Relaxed structures from a DFT study of Zr on Si's site at the I3 (T2) stacking fault on (0001) in Si (P63/mmc)

They can include metastable forms, forms that only their symmetry keeps from distorting, and reference structures, such as a clean host or a free molecule. Many lattices were held, and may come from another functional. Learned potentials proposed many of the starting structures, and made any amorphous part.

A periodic cell with the fault and a point defect at one site (239 Si and 1 Zr atoms), relaxed in r2SCAN:
240
Lattice="11.487 -6.632 0 0 13.264 0 0 0 31.6319" pbc="T T T"
Si 11.485 -6.631 0.022
Si 5.742 -3.314 0.021
Si 9.572 -3.316 0.021
Si 3.827 0.001 0.021
Si 7.656 0.001 0.021
Si 1.913 3.317 0.022
Si 5.741 3.316 0.021
Si 9.571 3.318 0.021
Si -0.001 6.633 0.021
Si 3.827 6.633 0.021
Si 7.657 6.633 0.021
Si 1.913 9.951 0.021
Si 11.486 -6.631 2.389
Si 5.742 -3.314 2.388
Si 9.572 -3.316 2.387
Si 3.827 0.001 2.388
Si 7.656 0 2.387
Si 1.913 3.317 2.389
Si 5.741 3.316 2.387
Si 9.571 3.318 2.387
Si -0.001 6.633 2.388
Si 3.827 6.632 2.387
Si 7.657 6.632 2.388
Si 1.913 9.95 2.387
Si 7.658 -4.42 3.182
Si 1.914 -1.104 3.187
Si 5.742 -1.104 3.186
Si 9.572 -1.105 3.182
Si -0.001 2.211 3.187
Si 3.828 2.211 3.187
Si 7.656 2.212 3.182
Si 1.913 5.527 3.187
Si 5.742 5.527 3.182
Si 9.572 5.528 3.187
Si 0 8.844 3.182
Si 3.827 8.844 3.182
Si 7.658 -4.42 5.548
Si 9.572 -1.106 5.548
Si 7.656 2.212 5.548
Si 5.742 5.527 5.548
Si 0 8.844 5.548
Si 3.827 8.844 5.548
Si 1.914 -1.104 5.554
Si 5.743 -1.105 5.554
Si -0.001 2.211 5.554
Si 3.828 2.211 5.554
Si 1.913 5.528 5.554
Si 9.571 5.528 5.554
Si 9.571 -3.315 6.35
Si 7.66 0.002 6.344
Si 11.483 0.003 6.344
Si 9.571 3.314 6.344
Si 3.83 6.635 6.344
Si 7.654 6.634 6.344
Si 1.913 9.948 6.35
Si 5.743 9.945 6.344
Si -0.001 0.001 6.353
Si 3.828 0.001 6.353
Si 1.913 3.317 6.353
Si 5.743 3.317 6.35
Si 9.571 -3.315 8.717
Si 3.831 -0.001 8.72
Si 7.665 0.002 8.709
Si 11.481 0.007 8.709
Si 1.913 3.32 8.72
Si 5.743 3.317 8.718
Si 9.569 3.309 8.709
Si 3.833 6.639 8.709
Si 7.649 6.634 8.709
Si 11.483 6.631 8.72
Si 1.914 9.948 8.717
Si 5.745 9.941 8.709
Si 7.659 -4.423 9.517
Si 11.484 -4.419 9.517
Si 5.757 -1.113 9.49
Si 9.574 -1.104 9.517
Si 3.83 2.213 9.517
Si 7.656 2.209 9.517
Si 11.485 2.214 9.517
Si 1.914 5.544 9.491
Si 5.74 5.528 9.517
Si 9.558 5.519 9.491
Si 3.83 8.846 9.517
Si 1.914 12.157 9.517
Si 5.765 -1.117 11.849
Si 9.551 5.515 11.85
Si 1.914 5.552 11.85
Si 11.48 -4.417 11.887
Si 9.573 -1.103 11.889
Si 3.834 2.215 11.887
Si 7.659 2.21 11.889
Si 11.484 2.211 11.889
Si 5.742 5.529 11.889
Si 3.831 8.843 11.889
Si 7.656 8.841 11.889
Si 1.914 12.153 11.887
Si 3.857 -0.016 12.63
Si 1.914 3.349 12.631
Si 11.458 6.617 12.631
Si 5.744 -3.315 12.684
Si 9.567 -3.313 12.686
Si 7.658 0 12.685
Si 5.746 3.319 12.686
Si 9.571 3.317 12.685
Si 0 6.633 12.684
Si 3.828 6.634 12.685
Si 7.657 6.632 12.685
Si 1.914 9.944 12.686
Si 4.02 -0.109 14.948
Si 11.298 6.526 14.95
Si 9.57 -3.314 15.039
Si 7.686 -0.004 15.04
Si 11.477 0.029 15.039
Si 5.746 3.319 15.039
Si 9.554 3.295 15.039
Si 1.913 3.532 14.951
Si 7.629 6.628 15.04
Si 3.838 6.66 15.039
Si 1.914 9.947 15.039
Si 5.762 9.925 15.039
Si 7.657 -2.21 15.836
Si 11.461 -2.168 15.841
Si 5.792 1.108 15.84
Si 9.573 1.106 15.841
Si 7.658 4.422 15.837
Si 11.464 4.381 15.84
Si 3.853 4.462 15.84
Si 1.914 7.738 15.837
Si 5.743 7.738 15.841
Si 9.524 7.74 15.841
Si 3.852 11.011 15.84
Zr 1.917 1.103 15.882
Si 3.833 -2.211 18.215
Si 7.657 -2.209 18.21
Si 5.746 1.103 18.215
Si 9.572 1.107 18.213
Si 0 4.428 18.215
Si 3.827 4.427 18.214
Si 7.658 4.423 18.21
Si 11.482 4.421 18.215
Si 1.914 7.738 18.21
Si 5.743 7.739 18.213
Si 9.568 7.735 18.215
Si 1.913 1.107 18.468
Si 5.746 -3.315 19.01
Si 9.571 -3.314 19.004
Si 7.66 -0.001 19.011
Si 5.744 3.318 19.004
Si 9.569 3.316 19.011
Si 0 6.637 19.011
Si 3.828 6.636 19.011
Si 7.655 6.631 19.011
Si 1.914 9.948 19.004
Si 3.863 -0.019 19.058
Si 1.914 3.359 19.058
Si 11.451 6.613 19.059
Si 5.746 -3.315 21.363
Si 9.572 -3.315 21.359
Si 3.853 -0.013 21.398
Si 7.659 -0.002 21.363
Si 1.913 3.347 21.398
Si 5.742 3.317 21.358
Si 9.568 3.316 21.363
Si 0 6.636 21.363
Si 3.827 6.637 21.363
Si 7.655 6.63 21.363
Si 11.46 6.619 21.398
Si 1.913 9.949 21.358
Si 7.658 -4.423 22.155
Si 11.484 -4.419 22.157
Si 5.761 -1.115 22.183
Si 9.574 -1.104 22.155
Si 3.829 2.213 22.157
Si 7.655 2.209 22.155
Si 11.484 2.215 22.155
Si 1.914 5.55 22.183
Si 5.739 5.528 22.155
Si 9.553 5.517 22.183
Si 3.83 8.847 22.155
Si 1.913 12.158 22.157
Si 7.658 -4.421 24.526
Si 11.484 -4.419 24.527
Si 1.913 -1.105 24.527
Si 5.751 -1.109 24.544
Si 9.573 -1.104 24.526
Si 3.829 2.213 24.527
Si 7.655 2.211 24.526
Si 11.485 2.214 24.526
Si 1.913 5.538 24.544
Si 5.74 5.528 24.526
Si 9.562 5.523 24.544
Si 3.828 8.846 24.526
Si 9.571 -3.314 25.325
Si 3.829 0.001 25.324
Si 7.662 0.002 25.33
Si 11.482 0.006 25.33
Si 1.913 3.319 25.323
Si 5.742 3.318 25.325
Si 9.569 3.312 25.33
Si 3.831 6.638 25.33
Si 7.651 6.634 25.33
Si 11.484 6.632 25.323
Si 1.913 9.949 25.325
Si 5.744 9.944 25.33
Si 11.485 -6.631 27.69
Si 9.57 -3.314 27.692
Si 3.827 0.001 27.69
Si 7.658 0.002 27.695
Si 11.483 0.003 27.695
Si 1.913 3.317 27.69
Si 5.742 3.318 27.692
Si 9.57 3.315 27.695
Si 3.829 6.634 27.695
Si 7.654 6.634 27.695
Si 1.913 9.949 27.692
Si 5.742 9.947 27.695
Si 7.657 -4.42 28.492
Si 11.486 -4.42 28.488
Si 1.913 -1.104 28.488
Si 5.742 -1.104 28.488
Si 9.571 -1.104 28.492
Si 3.827 2.212 28.488
Si 7.656 2.212 28.492
Si 1.913 5.528 28.488
Si 5.742 5.527 28.492
Si 9.571 5.528 28.488
Si -0.001 8.845 28.492
Si 3.827 8.844 28.492
Si 7.657 -4.42 30.858
Si 1.913 -1.103 30.855
Si 5.742 -1.104 30.855
Si 9.571 -1.104 30.858
Si -0.001 2.212 30.855
Si 3.827 2.212 30.855
Si 7.656 2.212 30.858
Si 1.913 5.528 30.855
Si 5.742 5.527 30.858
Si 9.571 5.528 30.855
Si -0.001 8.844 30.858
Si 3.827 8.844 30.858

A periodic cell with the fault and a point defect at one site (239 Si and 1 Zr atoms), relaxed in r2SCAN:
240
Lattice="11.487 -6.632 0 0 13.264 0 0 0 31.6319" pbc="T T T"
Si 5.749 -3.313 0.02
Si 9.578 -3.313 0.022
Si 0.006 0.003 0.022
Si 3.834 0.003 0.023
Si 7.664 0.004 0.021
Si 1.92 3.319 0.023
Si 5.75 3.32 0.021
Si 9.578 3.319 0.021
Si 0.006 6.635 0.02
Si 3.835 6.635 0.021
Si 7.664 6.635 0.021
Si 1.92 9.951 0.022
Si 5.755 -3.31 2.386
Si 9.583 -3.309 2.39
Si 0.012 0.007 2.389
Si 3.842 0.006 2.389
Si 7.67 0.008 2.387
Si 1.926 3.324 2.389
Si 5.758 3.324 2.388
Si 9.583 3.323 2.389
Si 0.012 6.639 2.386
Si 3.843 6.638 2.387
Si 7.67 6.637 2.389
Si 1.926 9.953 2.389
Si 7.669 -4.416 3.184
Si 1.928 -1.099 3.186
Si 5.759 -1.099 3.185
Si 9.585 -1.096 3.184
Si 0.013 2.219 3.186
Si 3.844 2.219 3.181
Si 7.671 2.218 3.189
Si 1.928 5.537 3.185
Si 5.757 5.533 3.189
Si 9.585 5.534 3.187
Si 0.011 8.849 3.184
Si 3.844 8.848 3.184
Si 3.854 2.225 5.546
Si 7.672 -4.411 5.55
Si 1.937 -1.097 5.553
Si 5.769 -1.095 5.552
Si 9.59 -1.088 5.551
Si 0.019 2.225 5.553
Si 7.677 2.224 5.558
Si 1.937 5.543 5.552
Si 5.765 5.537 5.559
Si 9.593 5.538 5.555
Si 0.016 8.849 5.55
Si 3.853 8.849 5.551
Si 9.584 -3.299 6.337
Si 0.022 0.013 6.349
Si 3.856 0.015 6.338
Si 1.941 3.332 6.338
Si 1.935 9.949 6.337
Si 5.762 -3.304 6.355
Si 7.679 0.015 6.359
Si 5.765 3.328 6.361
Si 9.594 3.328 6.355
Si 0.02 6.641 6.355
Si 3.852 6.642 6.359
Si 7.68 6.644 6.355
Si 5.767 -3.302 8.725
Si 9.581 -3.289 8.698
Si 0.039 0.022 8.716
Si 3.872 0.019 8.699
Si 7.684 0.02 8.729
Si 1.953 3.344 8.699
Si 5.768 3.33 8.732
Si 9.598 3.329 8.725
Si 0.024 6.645 8.725
Si 3.859 6.644 8.729
Si 7.682 6.647 8.725
Si 1.942 9.942 8.698
Si 7.683 -4.407 9.523
Si 1.969 -1.11 9.46
Si 5.772 -1.091 9.524
Si 9.595 -1.088 9.524
Si 3.851 2.223 9.521
Si 7.685 2.231 9.535
Si 0.024 2.26 9.46
Si 1.942 5.544 9.524
Si 5.775 5.54 9.535
Si 9.607 5.546 9.505
Si 0.025 8.857 9.523
Si 3.855 8.853 9.524
Si 2.014 -1.13 11.808
Si 0.028 2.309 11.808
Si 7.678 -4.403 11.895
Si 5.775 -1.083 11.897
Si 9.593 -1.088 11.898
Si 3.845 2.22 11.894
Si 7.689 2.243 11.91
Si 1.949 5.542 11.897
Si 5.787 5.537 11.91
Si 9.647 5.569 11.88
Si 0.026 8.85 11.895
Si 3.854 8.851 11.898
Si 0.171 0.099 12.455
Si 5.762 -3.298 12.694
Si 9.587 -3.301 12.686
Si 3.858 0.008 12.696
Si 7.682 0.026 12.696
Si 1.936 3.337 12.696
Si 5.761 3.326 12.698
Si 9.62 3.351 12.709
Si 0.025 6.639 12.694
Si 3.864 6.64 12.696
Si 7.712 6.656 12.709
Si 1.934 9.953 12.686
Zr 10.751 6.207 14.769
Si 9.542 -3.212 15.039
Si 3.703 0.015 15.047
Si 7.592 0.03 15.044
Si 11.482 0.001 15.047
Si 1.865 3.2 15.047
Si 5.748 3.319 15.048
Si 3.822 6.56 15.044
Si 1.989 9.869 15.039
Si 5.741 9.943 15.047
Si 9.606 3.296 15.081
Si 7.657 6.671 15.081
Si 1.594 0.92 15.709
Si 3.836 -2.202 15.838
Si 7.623 -2.162 15.84
Si 5.662 1.111 15.829
Si 9.54 1.081 15.847
Si 3.793 4.347 15.829
Si 0.011 4.423 15.838
Si 1.939 7.683 15.84
Si 5.706 7.722 15.847
Si 7.679 4.433 15.859
Si 9.413 -5.293 16.032
Si 0.122 10.798 16.032
Si 1.854 1.071 18.104
Si 7.64 -2.216 18.214
Si 11.475 -2.221 18.212
Si 5.708 1.097 18.203
Si 9.548 1.089 18.22
Si 3.804 4.395 18.203
Si 7.65 4.417 18.233
Si 1.901 7.724 18.214
Si 5.717 7.725 18.22
Si 3.814 11.048 18.212
Si 11.475 4.37 18.337
Si 9.522 7.752 18.337
Si 3.775 0.004 18.976
Si 7.625 -0.007 19.005
Si 11.47 -0.011 19.008
Si 1.891 3.268 18.976
Si 5.724 3.305 19.003
Si 3.806 6.607 19.005
Si 11.47 6.622 19.023
Si 5.726 9.939 19.008
Si 9.556 -3.289 19.052
Si 9.539 3.283 19.051
Si 7.613 6.619 19.051
Si 1.929 9.92 19.051
Si 3.801 -0.004 21.336
Si 1.897 3.294 21.336
Si 9.56 -3.304 21.391
Si 7.635 -0.007 21.359
Si 11.472 -0.007 21.36
Si 5.727 3.307 21.358
Si 9.547 3.297 21.392
Si 3.812 6.616 21.359
Si 7.629 6.62 21.392
Si 11.469 6.622 21.371
Si 1.918 9.932 21.391
Si 5.729 9.939 21.36
Si 5.717 -1.11 22.143
Si 3.811 2.2 22.146
Si 1.897 5.506 22.143
Si 11.475 -4.429 22.159
Si 9.554 -1.096 22.169
Si 7.631 2.196 22.169
Si 11.478 2.2 22.163
Si 5.718 5.511 22.169
Si 9.555 5.516 22.164
Si 3.828 8.823 22.169
Si 7.644 8.84 22.163
Si 1.902 12.152 22.159
Si 11.479 -4.425 24.527
Si 5.73 -1.11 24.517
Si 9.561 -1.102 24.535
Si 3.818 2.205 24.518
Si 7.644 2.203 24.535
Si 11.48 2.204 24.531
Si 1.904 5.517 24.517
Si 5.73 5.518 24.535
Si 9.562 5.521 24.531
Si 3.826 8.832 24.535
Si 7.649 8.84 24.531
Si 1.907 12.154 24.527
Si 9.565 -3.318 25.324
Si 3.82 -0.003 25.323
Si 7.643 -0.006 25.327
Si 11.482 -0.006 25.326
Si 1.907 3.31 25.323
Si 5.73 3.308 25.328
Si 9.563 3.309 25.325
Si 3.816 6.622 25.327
Si 7.647 6.627 25.325
Si 11.479 6.627 25.324
Si 1.909 9.943 25.324
Si 5.736 9.946 25.326
Si 5.741 -3.316 27.692
Si 9.571 -3.317 27.691
Si 3.827 -0.001 27.69
Si 7.653 -0.002 27.693
Si 1.913 3.314 27.69
Si 5.739 3.314 27.694
Si 9.57 3.314 27.692
Si -0.001 6.63 27.692
Si 3.825 6.629 27.693
Si 7.655 6.631 27.692
Si 11.485 6.631 27.691
Si 1.913 9.947 27.691
Si 7.657 -4.422 28.488
Si 1.914 -1.106 28.488
Si 5.741 -1.106 28.491
Si 9.571 -1.106 28.488
Si -0.001 2.21 28.488
Si 3.827 2.209 28.491
Si 7.656 2.209 28.489
Si 1.913 5.524 28.491
Si 5.742 5.526 28.489
Si 9.571 5.526 28.488
Si -0.001 8.842 28.488
Si 3.828 8.842 28.488
Si 7.663 -4.419 30.856
Si 1.92 -1.103 30.856
Si 5.748 -1.102 30.857
Si 9.577 -1.102 30.855
Si 0.005 2.214 30.856
Si 3.834 2.213 30.858
Si 7.663 2.214 30.855
Si 1.92 5.529 30.857
Si 5.749 5.529 30.855
Si 9.578 5.53 30.856
Si 0.005 8.846 30.856
Si 3.834 8.845 30.855

A periodic cell with the fault and a point defect at one site (239 Si and 1 Zr atoms), relaxed in r2SCAN:
240
Lattice="11.487 -6.632 0 0 13.264 0 0 0 31.6319" pbc="T T T"
Si 5.745 -3.317 0.024
Si 9.574 -3.318 0.023
Si 0.001 -0.001 0.023
Si 3.829 -0.001 0.023
Si 7.659 -0.001 0.024
Si 1.915 3.314 0.023
Si 5.744 3.315 0.024
Si 9.575 3.316 0.023
Si 0.001 6.632 0.024
Si 3.83 6.631 0.024
Si 7.66 6.631 0.023
Si 1.915 9.948 0.023
Si 5.746 -3.317 2.396
Si 9.574 -3.319 2.393
Si 0.001 -0.001 2.393
Si 3.829 0 2.393
Si 7.66 -0.001 2.395
Si 1.916 3.313 2.393
Si 5.744 3.314 2.397
Si 9.575 3.316 2.393
Si 0.002 6.632 2.396
Si 3.831 6.631 2.396
Si 7.661 6.632 2.393
Si 1.915 9.948 2.393
Si 7.662 -4.423 3.198
Si 1.915 -1.106 3.195
Si 5.743 -1.105 3.194
Si 9.574 -1.109 3.194
Si 0.002 2.209 3.195
Si 3.829 2.209 3.198
Si 7.662 2.211 3.195
Si 1.916 5.523 3.194
Si 5.748 5.527 3.194
Si 9.575 5.526 3.196
Si 0.002 8.844 3.198
Si 3.829 8.843 3.194
Si 7.667 -4.426 5.57
Si 1.913 -1.105 5.566
Si 5.741 -1.105 5.565
Si 9.576 -1.112 5.565
Si 0.002 2.206 5.566
Si 3.825 2.206 5.57
Si 7.664 2.213 5.565
Si 1.916 5.52 5.565
Si 5.751 5.527 5.565
Si 9.578 5.527 5.566
Si 0.002 8.849 5.57
Si 3.827 8.845 5.565
Si 5.748 -3.319 6.357
Si 9.581 -3.322 6.377
Si 0.002 -0.001 6.376
Si 3.824 -0.005 6.377
Si 7.66 -0.001 6.354
Si 1.91 3.31 6.377
Si 5.743 3.313 6.357
Si 9.575 3.323 6.377
Si 0.002 6.634 6.357
Si 3.831 6.631 6.354
Si 7.667 6.627 6.377
Si 1.916 9.955 6.377
Si 5.748 -3.318 8.723
Si 0.003 -0.001 8.747
Si 7.66 -0.001 8.72
Si 5.744 3.314 8.723
Si 0.002 6.633 8.723
Si 3.831 6.631 8.72
Si 9.59 -3.33 8.752
Si 3.813 -0.008 8.752
Si 1.902 3.302 8.752
Si 9.578 3.334 8.752
Si 7.679 6.624 8.752
Si 1.913 9.966 8.752
Si 7.66 -4.422 9.529
Si 5.745 -1.107 9.516
Si 9.576 -1.107 9.516
Si 3.833 2.21 9.529
Si 7.66 2.211 9.516
Si 1.916 5.525 9.516
Si 5.747 5.525 9.516
Si 0.003 8.84 9.529
Si 3.832 8.843 9.516
Si 1.896 -1.095 9.599
Si 0.003 2.185 9.599
Si 9.596 5.537 9.599
Si 7.66 -4.422 11.899
Si 5.747 -1.109 11.881
Si 9.577 -1.104 11.881
Si 3.832 2.21 11.899
Si 7.657 2.21 11.881
Si 1.915 5.528 11.881
Si 5.745 5.523 11.881
Si 0.003 8.841 11.899
Si 3.835 8.842 11.881
Si 1.838 -1.061 11.997
Si 0.003 2.118 11.997
Si 9.655 5.572 11.997
Si 5.745 -3.316 12.681
Si 9.583 -3.313 12.669
Si 3.831 -0.01 12.669
Si 7.66 -0.001 12.675
Si 1.909 3.319 12.669
Si 5.747 3.316 12.681
Si 9.567 3.32 12.669
Si 0.002 6.629 12.681
Si 3.831 6.631 12.675
Si 7.661 6.622 12.669
Si 1.924 9.952 12.669
Si 0.003 -0.001 13.115
Si 5.746 -3.317 15.031
Si 9.536 -3.209 15.008
Si 3.943 -0.021 15.008
Si 7.661 0 15.023
Si 9.502 3.229 15.008
Si 5.745 3.314 15.031
Si 1.956 3.422 15.008
Si 0.003 6.631 15.031
Si 3.832 6.631 15.023
Si 7.549 6.611 15.008
Si 1.99 9.86 15.008
Si 9.296 -5.367 15.78
Si 3.837 -2.215 15.833
Si 7.623 -2.171 15.834
Si 5.798 1.116 15.834
Si 9.561 1.053 15.834
Si 2.197 1.266 15.781
Si 0.002 4.427 15.833
Si 7.654 4.417 15.833
Si 3.868 4.459 15.834
Si 1.933 7.684 15.834
Si 5.694 7.749 15.834
Si 0.002 10.732 15.779
Zr 0.003 0 16.075
Si 9.512 -5.491 18.139
Si 1.98 1.141 18.139
Si 0.003 10.98 18.139
Si 3.841 -2.217 18.199
Si 7.658 -2.205 18.201
Si 5.752 1.103 18.2
Si 9.57 1.1 18.201
Si 0.002 4.432 18.199
Si 3.833 4.427 18.201
Si 7.651 4.416 18.199
Si 1.921 7.732 18.201
Si 5.739 7.735 18.201
Si 0.002 -0.001 18.905
Si 5.752 -3.32 19
Si 9.579 -3.306 18.991
Si 3.839 -0.01 18.991
Si 7.66 0 19.007
Si 1.912 3.326 18.991
Si 5.74 3.312 19
Si 9.563 3.314 18.991
Si 0.002 6.639 19
Si 3.831 6.631 19.007
Si 7.653 6.622 18.991
Si 1.929 9.946 18.991
Si 5.745 -3.317 21.349
Si 9.571 -3.314 21.341
Si 0.002 -0.001 21.295
Si 3.835 0 21.342
Si 1.919 3.319 21.342
Si 5.745 3.316 21.349
Si 9.573 3.311 21.341
Si 0.001 6.631 21.349
Si 7.655 6.632 21.341
Si 1.917 9.943 21.341
Si 7.66 -0.001 21.354
Si 3.83 6.631 21.354
Si 7.66 -4.422 22.14
Si 1.915 -1.105 22.118
Si 5.746 -1.107 22.146
Si 9.575 -1.105 22.146
Si 0.002 2.209 22.118
Si 3.83 2.21 22.14
Si 7.659 2.21 22.146
Si 1.915 5.527 22.146
Si 5.745 5.525 22.146
Si 9.575 5.527 22.118
Si 0.002 8.842 22.14
Si 3.832 8.842 22.145
Si 7.659 -4.422 24.512
Si 1.91 -1.103 24.498
Si 5.744 -1.106 24.515
Si 9.574 -1.107 24.515
Si 0.001 2.203 24.498
Si 3.831 2.21 24.512
Si 7.66 2.211 24.516
Si 1.915 5.525 24.516
Si 5.746 5.526 24.516
Si 9.579 5.529 24.498
Si 0.001 8.842 24.512
Si 3.83 8.843 24.515
Si 5.745 -3.317 25.314
Si 9.576 -3.32 25.308
Si 0.001 -0.001 25.309
Si 3.826 -0.001 25.308
Si 7.659 -0.001 25.315
Si 1.913 3.312 25.308
Si 5.745 3.315 25.315
Si 9.575 3.319 25.308
Si 0.001 6.631 25.315
Si 3.83 6.631 25.315
Si 7.663 6.631 25.308
Si 1.914 9.951 25.308
Si 5.745 -3.317 27.684
Si 9.575 -3.318 27.68
Si 0.001 -0.001 27.681
Si 3.828 -0.002 27.68
Si 7.659 -0.001 27.685
Si 1.914 3.314 27.68
Si 5.744 3.315 27.684
Si 9.574 3.317 27.68
Si 0.001 6.632 27.684
Si 3.83 6.631 27.685
Si 7.661 6.63 27.68
Si 1.915 9.949 27.68
Si 7.66 -4.423 28.482
Si 1.915 -1.105 28.483
Si 5.743 -1.106 28.483
Si 9.574 -1.107 28.483
Si 0.001 2.209 28.483
Si 3.829 2.209 28.482
Si 7.66 2.211 28.484
Si 1.915 5.525 28.484
Si 5.746 5.526 28.484
Si 9.574 5.527 28.483
Si 0.001 8.844 28.482
Si 3.829 8.843 28.483
Si 7.66 -4.422 30.853
Si 1.915 -1.106 30.853
Si 5.744 -1.106 30.855
Si 9.574 -1.107 30.855
Si 0.001 2.209 30.853
Si 3.83 2.21 30.853
Si 7.66 2.21 30.855
Si 1.916 5.525 30.855
Si 5.745 5.526 30.855
Si 9.574 5.526 30.854
Si 0.001 8.842 30.853
Si 3.83 8.842 30.855
